Relaxed structures: P-43m Cu3VS4(110) on Fm-3m Xe(110)

2 cells of Cu3VS4(110) on 3 of Xe(110), with [1-10] along [1-1-2]; the film is strained by −0.8% and −0.8% in the plane and +0.7% along its normal. The learned potential PET-MAD placed the film on the substrate, for up to three pairs of terminations. DFT then relaxed up to 6 Å on each side of the interface, with the rest of the substrate held and the rest of the film rigid, and the same atoms of each slab alone.

The interface (36 Cu, 48 S, 12 V and 27 Xe atoms), relaxed in r2SCAN+rVV10:
123
Lattice="4.3282 6.1209 0 -8.6563 6.1209 0 0 0 56" pbc="T T F"
Xe -4.349 6.123 6.914
Xe -0.021 6.123 6.914
Xe 4.308 6.123 6.914
Xe -2.188 3.061 9.171
Xe 2.14 3.061 9.171
Xe -2.188 9.181 9.171
Xe -4.354 6.117 11.382
Xe -0.026 6.117 11.382
Xe 4.302 6.117 11.382
Xe -2.164 3.061 13.604
Xe 2.164 3.061 13.604
Xe -2.164 9.181 13.604
Xe 0 0 15.768
Xe -4.328 6.121 15.768
Xe 0 6.121 15.768
Xe -2.164 3.061 17.932
Xe 2.164 3.061 17.932
Xe -2.164 9.181 17.932
Xe -8.594 6.177 20.01
Xe -0.013 6.072 20.101
Xe -4.364 6.135 20.349
Xe -2.135 2.902 22.362
Xe -2.008 9.009 22.418
Xe 2.373 3.551 22.55
Xe -7.875 6.312 24.117
Xe -3.833 6.229 25.118
Xe -0.326 3.833 25.918
S 1.864 6.546 26.413
S -2.447 9.56 26.387
Cu -0.498 1.369 26.649
Cu -4.791 4.336 26.579
S -5.787 9.688 28.137
V 2.866 5.726 28.191
S -1.462 6.633 28.192
Cu 0.714 7.28 28.225
V -1.459 8.79 28.2
Cu -3.612 10.343 28.179
S -3.68 3.45 28.259
S -8.01 6.511 28.254
S 1.825 6.432 30.016
S -2.514 9.527 30.001
Cu -0.395 1.126 30.138
Cu -4.729 4.207 30.133
Cu 1.827 4.153 30.067
Cu -2.511 7.253 30.1
S -0.328 3.401 30.2
S -4.655 6.478 30.205
V 0.709 2.678 32.007
S -3.63 3.534 32.012
Cu -1.457 4.208 32.002
V -3.618 5.742 32.008
S -1.54 6.479 32.011
S -7.955 6.59 32.02
Cu -5.786 7.269 32.009
S -5.87 9.537 32.004
S -0.328 3.416 33.809
S -4.656 6.476 33.809
Cu -0.369 1.147 33.906
Cu -4.697 4.207 33.906
Cu 1.799 4.205 33.906
Cu -2.529 7.265 33.906
S 1.832 6.474 34.006
S -2.496 9.535 34.006
S -3.707 3.424 35.808
V 2.87 5.744 35.809
S -8.035 6.484 35.808
S -1.469 6.598 35.811
Cu 0.7 7.27 35.812
V -1.458 8.805 35.809
S -5.798 9.659 35.811
Cu -3.628 10.331 35.812
S 1.836 6.476 37.614
S -2.492 9.537 37.614
Cu -0.365 1.144 37.712
Cu -4.694 4.205 37.712
Cu 1.795 4.207 37.712
Cu -2.533 7.268 37.712
S -0.332 3.414 37.811
S -4.66 6.474 37.811
V 0.706 2.684 39.614
S -3.634 3.538 39.616
Cu -1.464 4.21 39.617
V -3.622 5.744 39.614
S -1.542 6.484 39.613
S -7.962 6.598 39.616
Cu -5.792 7.27 39.617
S -5.871 9.545 39.613
S -0.328 3.416 41.419
S -4.656 6.476 41.419
Cu -0.369 1.147 41.517
Cu -4.697 4.207 41.517
Cu 1.799 4.205 41.517
Cu -2.529 7.265 41.517
S 1.832 6.474 41.616
S -2.496 9.535 41.616
S -3.707 3.424 43.418
V 2.87 5.744 43.419
S -8.035 6.484 43.418
S -1.469 6.598 43.421
Cu 0.7 7.27 43.422
V -1.458 8.805 43.419
S -5.798 9.659 43.421
Cu -3.628 10.331 43.422
S 1.837 6.476 45.221
S -2.491 9.537 45.221
Cu -0.335 1.106 45.349
Cu -4.663 4.167 45.349
Cu 1.763 4.203 45.308
Cu -2.566 7.264 45.308
S -0.349 3.383 45.451
S -4.678 6.444 45.451
S -1.479 6.511 47.16
S -5.808 9.572 47.16
V 0.702 2.663 47.254
S -3.63 3.58 47.288
Cu -1.44 4.227 47.266
V -3.626 5.723 47.254
S -7.958 6.641 47.288
Cu -5.768 7.287 47.266
Cu 1.667 4.436 48.697
Cu -2.662 7.497 48.697
S -0.26 3.509 49.069
S -4.589 6.57 49.069

The strained slab of P-43m Cu3VS4(110) alone (36 Cu, 48 S and 12 V atoms), relaxed in r2SCAN+rVV10:
96
Lattice="4.3282 6.1209 0 -8.6563 6.1209 0 0 0 35.84" pbc="T T F"
S 1.898 6.569 6.58
S -2.433 9.625 6.579
Cu -0.454 1.283 6.87
Cu -4.785 4.34 6.866
S -1.462 6.632 8.346
S -5.792 9.693 8.344
V 2.864 5.729 8.394
Cu 0.717 7.28 8.387
V -1.464 8.789 8.394
Cu -3.613 10.338 8.386
S -3.659 3.446 8.494
S -7.985 6.505 8.495
S 1.807 6.437 10.204
S -2.522 9.497 10.203
Cu 1.822 4.157 10.274
Cu -2.505 7.217 10.275
Cu -0.412 1.12 10.354
S -0.33 3.396 10.409
Cu -4.742 4.182 10.353
S -4.658 6.457 10.409
V 0.707 2.671 12.214
S -3.631 3.522 12.225
Cu -1.459 4.2 12.211
V -3.621 5.732 12.214
S -1.544 6.469 12.21
S -7.959 6.583 12.225
Cu -5.786 7.261 12.211
S -5.872 9.53 12.21
S -0.331 3.404 14.016
S -4.659 6.465 14.016
Cu -0.372 1.135 14.114
Cu -4.7 4.196 14.114
Cu 1.796 4.193 14.114
Cu -2.532 7.253 14.114
S 1.83 6.463 14.213
S -2.498 9.523 14.213
S -3.709 3.412 16.015
V 2.868 5.732 16.017
S -8.037 6.473 16.015
S -1.472 6.586 16.018
Cu 0.698 7.259 16.02
V -1.46 8.793 16.017
S -5.8 9.647 16.018
Cu -3.63 10.319 16.02
S 1.833 6.465 17.822
S -2.495 9.525 17.822
Cu -0.368 1.133 17.919
Cu -4.696 4.193 17.919
Cu 1.792 4.196 17.919
Cu -2.536 7.256 17.919
S -0.334 3.402 18.018
S -4.662 6.463 18.018
V 0.704 2.672 19.822
S -3.636 3.526 19.823
Cu -1.466 4.198 19.825
V -3.625 5.732 19.822
S -1.545 6.473 19.82
S -7.964 6.586 19.823
Cu -5.795 7.259 19.825
S -5.873 9.533 19.82
S -0.331 3.404 21.627
S -4.659 6.465 21.627
Cu -0.372 1.135 21.724
Cu -4.7 4.196 21.724
Cu 1.796 4.193 21.724
Cu -2.532 7.253 21.724
S 1.83 6.463 21.823
S -2.498 9.523 21.823
S -3.709 3.412 23.625
V 2.868 5.732 23.627
S -8.037 6.473 23.625
S -1.472 6.586 23.629
Cu 0.698 7.259 23.63
V -1.46 8.793 23.627
S -5.8 9.647 23.629
Cu -3.63 10.319 23.63
S 1.834 6.465 25.428
S -2.494 9.525 25.428
Cu 1.76 4.192 25.515
Cu -2.568 7.252 25.515
Cu -0.338 1.095 25.556
Cu -4.666 4.155 25.556
S -0.352 3.372 25.659
S -4.68 6.432 25.659
S -1.482 6.499 27.367
S -5.81 9.56 27.367
V 0.7 2.651 27.461
S -3.633 3.568 27.496
Cu -1.442 4.215 27.473
V -3.628 5.711 27.461
S -7.961 6.629 27.496
Cu -5.771 7.276 27.473
Cu 1.664 4.425 28.904
Cu -2.664 7.485 28.904
S -0.263 3.498 29.276
S -4.591 6.558 29.276
